Relaxed structures: Fm-3m Pt(111) on P4/mmm TiAl(101)

4 cells of Pt(111) on 2 of TiAl(101), with [1-10] along [010]; the film is strained by +2.4% and +0.8% in the plane and −2.0% along its normal. The learned potential PET-MAD placed the film on the substrate, for up to three pairs of terminations. DFT then relaxed up to 6 Å on each side of the interface, with the rest of the substrate held and the rest of the film rigid, and the same atoms of each slab alone.

The strained slab of Fm-3m Pt(111) alone (Pt24), relaxed in r2SCAN+rVV10:
24
Lattice="-5.6124 0 0 -2.8062 -4.9365 0 0 0 25.6" pbc="T T F"
Pt -5.642 -3.295 7.275
Pt -2.836 -3.294 7.275
Pt -4.239 -0.826 7.275
Pt -1.433 -0.826 7.275
Pt -5.643 -4.93 9.519
Pt -2.837 -4.93 9.519
Pt -4.24 -2.462 9.519
Pt -1.434 -2.462 9.519
Pt -7.021 -4.087 11.713
Pt -4.215 -4.087 11.713
Pt -5.618 -1.618 11.713
Pt -2.812 -1.619 11.713
Pt -5.611 -3.254 13.901
Pt -2.805 -3.254 13.901
Pt -4.208 -0.786 13.901
Pt -1.402 -0.786 13.901
Pt -5.608 -4.892 16.103
Pt -2.802 -4.892 16.103
Pt -4.205 -2.424 16.103
Pt -1.399 -2.424 16.103
Pt -7.008 -4.061 18.345
Pt -4.202 -4.061 18.345
Pt -5.605 -1.593 18.345
Pt -2.799 -1.593 18.345
